Relaxed structures from a DFT study of Sb on N's site at the I1 stacking fault on (0001) in GaN (P63mc)

They can include metastable forms and reference structures, such as a clean host or a free molecule. Learned potentials proposed many of the starting structures, and made any amorphous part.

A guest at one site (Ga108N107Sb), relaxed in r2SCAN:
216
Lattice="9.551 -5.5143 0 0 11.0286 0 -1.5918 0.9191 23.3344" pbc="T T T"
N 4.775 -2.757 1.931
Sb 1.592 2.757 1.891
N 7.959 2.757 1.931
N 7.836 -2.774 1.951
N 3.26 -0.098 1.952
N 6.396 -0.017 1.954
N 4.899 2.74 1.952
N 6.339 5.498 1.954
N -0.047 5.629 1.952
N 3.23 5.629 1.952
N 1.592 8.304 1.954
N -0.076 10.93 1.952
Ga 4.84 -0.973 2.601
Ga 1.592 -0.888 2.599
Ga 7.986 -0.935 2.599
Ga 6.446 1.809 2.601
Ga 7.895 4.542 2.601
Ga 4.749 4.579 2.599
Ga 6.289 7.323 2.601
Ga -0.014 7.434 2.601
Ga 3.198 7.434 2.601
Ga 9.228 -3.863 2.741
Ga 3.507 1.651 2.741
Ga 1.592 4.968 2.741
N 1.592 -0.91 4.562
N 4.79 -0.93 4.561
N 7.968 -0.924 4.562
N 6.384 1.831 4.561
N 4.767 4.59 4.562
N 7.945 4.585 4.561
N 6.351 7.345 4.561
N -0.002 7.37 4.561
N 3.186 7.37 4.561
N -0.066 1.8 4.659
N 3.25 1.8 4.659
N 1.592 4.671 4.659
Ga 1.592 2.757 5.149
Ga 4.776 -2.757 5.215
Ga 7.923 -2.749 5.243
Ga 3.194 -0.036 5.243
Ga 6.373 -0.004 5.203
Ga 4.812 2.766 5.243
Ga 7.959 2.757 5.215
Ga -0.026 5.541 5.243
Ga 3.209 5.541 5.243
Ga 6.362 5.511 5.203
Ga 1.592 8.278 5.203
Ga -0.01 10.993 5.243
N 1.592 2.757 7.124
N 4.776 -2.757 7.163
N 7.945 -2.749 7.182
N 3.184 -0.016 7.182
N 6.366 0.001 7.156
N 4.79 2.765 7.182
N 7.959 2.757 7.163
N -0.014 5.522 7.182
N 3.197 5.522 7.182
N 6.369 5.515 7.156
N 1.592 8.269 7.156
N 0 11.013 7.182
Ga 4.782 -0.922 7.805
Ga 7.951 -0.915 7.812
Ga 0.002 1.84 7.779
Ga 3.181 1.84 7.778
Ga 6.373 1.834 7.805
Ga 1.592 4.592 7.779
Ga 4.784 4.6 7.812
Ga 7.953 4.592 7.805
Ga 6.362 7.349 7.806
Ga 0.001 7.359 7.806
Ga 3.183 7.359 7.805
Ga 1.592 10.1 7.812
N 0.001 1.839 9.733
N 3.182 1.839 9.733
N 1.592 4.594 9.733
N 4.779 -0.919 9.75
N 7.958 -0.918 9.755
N 6.37 1.835 9.75
N 4.777 4.597 9.754
N 7.956 4.594 9.75
N 0.001 7.356 9.75
N 3.183 7.356 9.75
N 6.365 7.35 9.75
N 1.591 10.107 9.754
Ga 4.776 -2.757 10.383
Ga 7.961 -2.759 10.376
Ga -0.001 0.003 10.375
Ga 3.184 0.003 10.374
Ga 6.368 0 10.387
Ga 1.591 2.757 10.37
Ga 4.773 2.755 10.374
Ga 7.959 2.757 10.383
Ga 0.003 5.514 10.376
Ga 3.18 5.514 10.375
Ga 6.367 5.514 10.386
Ga 1.592 8.272 10.386
N 4.776 -2.756 12.329
N 7.96 -2.758 12.326
N -0.001 0.002 12.325
N 3.184 0.002 12.323
N 6.368 0 12.333
N 1.591 2.758 12.321
N 4.774 2.757 12.323
N 7.959 2.757 12.329
N 0.001 5.514 12.326
N 3.181 5.514 12.325
N 6.367 5.514 12.331
N 1.592 8.272 12.331
Ga 7.959 -4.595 12.965
Ga 3.184 -1.836 12.962
Ga 6.368 -1.84 12.965
Ga 1.592 0.92 12.961
Ga 4.774 0.92 12.961
Ga 7.961 0.919 12.965
Ga 0 3.676 12.963
Ga 3.183 3.675 12.961
Ga 6.365 3.675 12.962
Ga 1.591 6.433 12.965
Ga 4.774 6.433 12.961
Ga -0.001 9.192 12.961
N 3.183 -1.837 14.907
N 6.366 -1.84 14.912
N 1.593 0.919 14.909
N 4.774 0.92 14.905
N 7.96 0.921 14.912
N 0 3.676 14.912
N 3.184 3.675 14.909
N 6.366 3.676 14.907
N 1.591 6.435 14.912
N 4.775 6.434 14.905
N 7.957 6.433 14.912
N -0.001 9.19 14.905
Ga 7.958 -2.758 15.546
Ga 3.186 -0.001 15.543
Ga 6.364 0.002 15.537
Ga 1.593 2.757 15.544
Ga 4.778 2.755 15.543
Ga 7.959 2.761 15.543
Ga 0 5.515 15.546
Ga 3.186 5.515 15.537
Ga 6.363 5.513 15.542
Ga 1.591 8.276 15.542
Ga 4.772 8.269 15.543
Ga 0 11.026 15.537
N 7.955 -2.759 17.497
N 3.19 -0.004 17.489
N 6.361 0.004 17.48
N 1.595 2.755 17.496
N 4.782 2.753 17.489
N 7.959 2.766 17.489
N 0 5.519 17.497
N 3.189 5.518 17.48
N 6.36 5.511 17.488
N 1.591 8.28 17.488
N 4.768 8.267 17.489
N 0 11.022 17.48
Ga 3.183 -1.838 18.135
Ga 6.353 -1.831 18.11
Ga 1.592 0.904 18.111
Ga 4.775 0.919 18.135
Ga 7.946 0.928 18.11
Ga 0 3.676 18.121
Ga 3.197 3.683 18.111
Ga 6.367 3.676 18.135
Ga 1.604 6.442 18.11
Ga 4.775 6.433 18.135
Ga 7.958 6.418 18.11
Ga -0.001 9.191 18.135
N 3.183 -1.838 20.085
N 6.338 -1.825 20.051
N 1.594 0.888 20.051
N 4.776 0.919 20.086
N 7.933 0.937 20.051
N 0 3.676 20.083
N 3.212 3.689 20.051
N 6.367 3.676 20.085
N 4.774 6.433 20.086
N 7.956 6.402 20.051
N 1.617 6.452 20.051
N 0 9.191 20.086
Ga 7.908 -2.787 20.626
Ga 1.642 2.728 20.627
Ga 0 5.573 20.626
Ga 0 0.002 20.727
Ga 3.189 -0.004 20.727
Ga 6.369 -0.001 20.727
Ga 4.782 2.754 20.727
Ga 7.958 2.764 20.727
Ga 3.182 5.513 20.727
Ga 6.361 5.51 20.727
Ga 1.592 8.279 20.727
Ga 4.768 8.269 20.727
N 7.888 -2.798 22.549
N 1.662 2.716 22.549
N 0 5.596 22.549
N 0 0.018 22.689
N 3.196 -0.004 22.678
N 6.383 -0.009 22.689
N 4.785 2.747 22.678
N 7.962 2.77 22.678
N 3.167 5.505 22.689
N 6.354 5.511 22.678
N 1.588 8.284 22.678
N 4.766 8.262 22.678
Ga 0 3.676 22.844
Ga 6.365 -1.856 23.321
Ga 3.183 -1.838 23.316
Ga 1.608 0.926 23.321
Ga 4.788 0.911 23.328
Ga 3.185 3.659 23.321
Ga 6.367 3.676 23.316
Ga -1.578 6.443 23.321
Ga 1.578 6.443 23.321
Ga 4.762 6.426 23.328
Ga 7.943 6.44 23.321
Ga 0 9.205 23.328

A guest at one site (Ga108N107Sb), relaxed in r2SCAN:
216
Lattice="9.551 -5.5143 0 0 11.0286 0 -1.5918 0.9191 23.3344" pbc="T T T"
Ga 7.881 -2.728 0.008
Ga 0.026 0.015 0.007
Ga 6.34 0.015 0.007
Ga 9.487 0.053 0.008
Ga 8.037 2.786 0.008
Ga 3.183 5.483 0.007
Ga 6.431 5.567 0.008
Ga 1.577 8.189 0.008
Ga 4.789 8.189 0.008
Ga 3.183 -0.374 0.149
Ga 1.268 2.943 0.148
Ga 5.099 2.944 0.149
N 7.943 -2.75 1.968
N 0.008 0.005 1.969
N 6.359 0.005 1.969
N 7.975 2.764 1.968
N -0.014 5.524 1.968
N 3.183 5.505 1.969
N 6.381 5.525 1.968
N 1.59 8.254 1.968
N 4.777 8.254 1.968
N 3.183 -0.076 2.066
N 1.526 2.795 2.066
N 4.841 2.795 2.066
Ga 6.367 -3.676 2.622
Ga 7.953 -0.916 2.611
Ga 3.183 1.838 2.557
Ga 7.965 4.598 2.611
Ga 3.183 7.346 2.611
Ga 0 7.352 2.622
Ga 4.801 -0.946 2.65
Ga -0.036 1.829 2.65
Ga 6.403 1.829 2.65
Ga 1.581 4.631 2.65
Ga 4.786 4.631 2.65
Ga 1.566 10.082 2.65
N 3.183 1.838 4.532
N 6.367 -3.676 4.57
N 4.789 -0.927 4.589
N 7.961 -0.92 4.563
N -0.014 1.831 4.589
N 6.381 1.831 4.589
N 1.591 4.611 4.589
N 4.776 4.611 4.589
N 7.957 4.594 4.563
N 0 7.352 4.57
N 3.183 7.355 4.563
N 1.578 10.102 4.589
Ga 7.954 -2.753 5.213
Ga 3.183 0.003 5.186
Ga 6.375 -0.005 5.219
Ga 1.594 2.756 5.187
Ga 4.773 2.756 5.186
Ga 7.965 2.761 5.212
Ga -0.006 5.517 5.213
Ga 3.183 5.524 5.219
Ga 6.373 5.517 5.213
Ga 1.592 8.265 5.213
Ga 4.775 8.265 5.212
Ga -0.008 11.024 5.219
N 3.183 0.002 7.14
N 1.593 2.757 7.141
N 4.774 2.757 7.14
N 7.957 -2.755 7.157
N 6.369 -0.001 7.161
N 7.962 2.76 7.157
N -0.003 5.515 7.157
N 3.183 5.517 7.161
N 6.371 5.516 7.157
N 1.593 8.268 7.157
N 4.774 8.268 7.157
N -0.002 11.028 7.161
Ga 6.367 -3.676 7.792
Ga 1.594 -0.918 7.783
Ga 4.772 -0.918 7.783
Ga 7.959 -0.919 7.795
Ga 0.002 1.841 7.785
Ga 3.183 1.839 7.779
Ga 6.365 1.841 7.783
Ga 1.591 4.593 7.785
Ga 4.776 4.593 7.783
Ga 7.96 4.596 7.795
Ga 0 7.352 7.792
Ga 3.184 7.352 7.795
N 6.368 -3.675 9.737
N 1.593 -0.918 9.731
N 4.774 -0.918 9.731
N 7.96 -0.919 9.738
N 0.001 1.84 9.734
N 3.183 1.839 9.73
N 6.366 1.84 9.731
N 1.591 4.594 9.734
N 4.775 4.594 9.731
N 7.959 4.596 9.738
N 0 7.352 9.737
N 3.184 7.352 9.738
Ga 4.775 -2.755 10.366
Ga 7.96 -2.757 10.368
Ga 0.002 0.001 10.365
Ga 3.183 0.001 10.364
Ga 6.366 0.001 10.361
Ga 1.593 2.757 10.367
Ga 4.775 2.758 10.364
Ga 7.958 2.757 10.366
Ga 0 5.514 10.368
Ga 3.184 5.513 10.365
Ga 6.366 5.514 10.364
Ga 1.592 8.274 10.364
N 4.775 -2.756 12.313
N 7.958 -2.756 12.317
N 0.001 -0.001 12.315
N 3.183 -0.001 12.314
N 6.367 0 12.308
N 1.592 2.757 12.318
N 4.776 2.758 12.314
N 7.958 2.757 12.313
N -0.001 5.515 12.317
N 3.185 5.515 12.315
N 6.366 5.514 12.31
N 1.591 8.273 12.31
Ga 4.778 0.918 12.944
Ga 1.592 6.437 12.945
Ga 7.956 6.432 12.945
Ga 6.364 -1.835 12.95
Ga 1.592 0.918 12.953
Ga 7.955 0.921 12.95
Ga -0.001 3.677 12.954
Ga 3.185 3.677 12.953
Ga 6.37 3.678 12.95
Ga 4.778 6.436 12.95
Ga -0.001 9.187 12.95
Ga 3.183 9.188 12.95
N 6.36 -1.833 14.896
N 1.591 0.915 14.904
N 4.781 0.916 14.887
N 7.951 0.923 14.896
N -0.004 3.678 14.904
N 3.187 3.679 14.904
N 6.374 3.681 14.896
N 1.592 6.441 14.888
N 4.782 6.438 14.896
N 7.953 6.43 14.888
N 0 9.183 14.896
N 3.183 9.183 14.896
Ga 4.775 -2.757 15.542
Ga 7.945 -2.764 15.518
Ga 3.196 -0.008 15.518
Ga 6.367 0 15.542
Ga 1.592 2.757 15.529
Ga 4.789 2.75 15.518
Ga 7.959 2.757 15.542
Ga -0.001 5.53 15.518
Ga 3.184 5.53 15.518
Ga 6.367 5.514 15.542
Ga 1.591 8.272 15.542
Ga -0.013 11.02 15.518
N 4.775 -2.757 17.492
N 7.93 -2.77 17.458
N 3.209 -0.018 17.458
N 6.366 0 17.493
N 4.803 2.744 17.458
N 1.591 2.757 17.491
N 7.959 2.757 17.492
N -0.004 5.545 17.458
N 3.186 5.545 17.458
N 6.367 5.515 17.493
N 1.591 8.271 17.493
N -0.026 11.01 17.458
Ga 1.591 0.86 18.034
Ga -0.052 3.706 18.034
Ga 3.234 3.706 18.034
Ga 7.96 -4.594 18.134
Ga 6.36 -1.835 18.134
Ga 4.773 0.92 18.135
Ga 7.953 0.924 18.134
Ga 6.373 3.679 18.134
Ga 1.591 6.431 18.134
Ga 4.781 6.438 18.134
Ga -0.002 9.183 18.134
Ga 3.184 9.183 18.134
N 1.591 0.837 19.956
N -0.071 3.717 19.956
N 3.254 3.717 19.956
N 7.975 -4.586 20.096
N 6.357 -1.829 20.085
N 4.759 0.928 20.096
N 7.946 0.922 20.085
N 6.376 3.686 20.085
N 1.591 6.415 20.096
N 4.788 6.437 20.085
N 0.003 9.177 20.085
N 3.18 9.177 20.085
Ga 1.591 2.757 20.252
Ga 4.775 -2.757 20.723
Ga 7.957 -2.74 20.728
Ga 3.169 -0.01 20.728
Ga 6.354 0.007 20.736
Ga 4.777 2.774 20.728
Ga 7.959 2.757 20.723
Ga -0.016 5.507 20.728
Ga 3.199 5.507 20.728
Ga 6.38 5.522 20.736
Ga 1.591 8.257 20.736
Ga 0.014 11.018 20.728
Sb 1.592 2.757 22.633
N 4.775 -2.757 22.673
N 7.836 -2.74 22.693
N 3.23 -0.115 22.693
N 6.339 0.016 22.696
N 4.898 2.774 22.693
N 7.959 2.757 22.673
N 6.395 5.53 22.696
N -0.076 5.612 22.693
N 3.26 5.612 22.693
N 1.591 8.239 22.696
N -0.047 10.913 22.693
